Relaxed surfaces of Nb4RuPt3 (I4/mmm)

Miller indices refer to the conventional cell with roughly a = 5.7 Å, c = 8.0 Å. A slab's termination, or an adsorbate's site, needn't be the most stable one. Unless it was free, the lattice is the bulk crystal's, which may come from another functional.

A (101) slab (8 Nb, 6 Pt and 2 Ru atoms), relaxed in RPBE with the first 8 atoms held:
16
Lattice="5.7157 0 0 -2.8578 4.9523 0 0 0 21.7819" pbc="T T F"
Pt 2.858 0.172 6.166
Nb -1.423 2.612 6.174
Nb 1.423 2.612 6.174
Ru 0 0.208 6.266
Nb 1.429 0.827 8.474
Nb 4.287 0.827 8.474
Pt 0 3.303 8.474
Pt 2.858 3.303 8.474
Pt 0 1.726 10.763
Ru 2.858 1.738 10.839
Nb -1.428 4.214 10.856
Nb 1.428 4.214 10.856
Nb 1.448 2.308 13.041
Nb 4.268 2.308 13.041
Pt 0 4.778 13.16
Pt 2.858 4.755 13.192

A (101) slab (8 Nb, 6 Pt and 2 Ru atoms), relaxed in RPBE with the first 8 atoms held:
16
Lattice="5.7157 0 0 -2.8578 4.9523 0 0 0 21.7819" pbc="T T F"
Pt 2.858 4.712 6.145
Nb 1.451 2.273 6.238
Nb 4.265 2.273 6.238
Pt 0 4.74 6.165
Pt 0 1.654 8.474
Ru 2.858 1.654 8.474
Nb -1.429 4.13 8.474
Nb 1.429 4.13 8.474
Nb 1.422 0.748 10.832
Nb 4.294 0.748 10.832
Pt 0 3.233 10.815
Pt 2.858 3.21 10.829
Ru 0 0.124 13.036
Pt 2.858 0.095 13.135
Nb -1.424 2.54 13.111
Nb 1.424 2.54 13.111

A (101) slab with CO added as an adsorbate (1 C, 8 Nb, 1 O, 6 Pt and 2 Ru atoms), relaxed in RPBE with the first 8 atoms held:
18
Lattice="5.7157 0 0 -2.8578 4.9523 0 0 0 21.7819" pbc="T T F"
Pt 2.858 4.712 6.145
Nb 1.451 2.273 6.238
Nb 4.265 2.273 6.238
Pt 0 4.74 6.165
Pt 0 1.654 8.474
Ru 2.858 1.654 8.474
Nb -1.429 4.13 8.474
Nb 1.429 4.13 8.474
Nb 1.434 0.74 10.812
Pt -0.009 3.19 10.828
Pt 2.856 3.241 10.814
Nb 4.293 0.746 10.853
Pt 2.857 0.051 13.074
Nb 1.456 2.494 13.071
Nb -1.445 2.531 13.153
Ru 2.86 4.908 13.162
C -0.187 1.054 14.642
O -0.449 1.925 15.445

A (101) slab with CO added as an adsorbate (1 C, 8 Nb, 1 O, 6 Pt and 2 Ru atoms), relaxed in RPBE with the first 8 atoms held:
18
Lattice="5.7157 0 0 -2.8578 4.9523 0 0 0 21.7819" pbc="T T F"
Pt 2.858 4.712 6.145
Nb 1.451 2.273 6.238
Nb 4.265 2.273 6.238
Pt 0 4.74 6.165
Pt 0 1.654 8.474
Ru 2.858 1.654 8.474
Nb -1.429 4.13 8.474
Nb 1.429 4.13 8.474
Nb 1.435 0.74 10.817
Nb 4.281 0.74 10.817
Pt 0 3.196 10.825
Pt 2.858 3.245 10.828
Pt 2.858 0.042 13.088
Nb 1.437 2.465 13.086
Nb 4.279 2.466 13.086
Ru 2.858 4.891 13.216
C 0 0.486 15.015
O 0 0.782 16.149
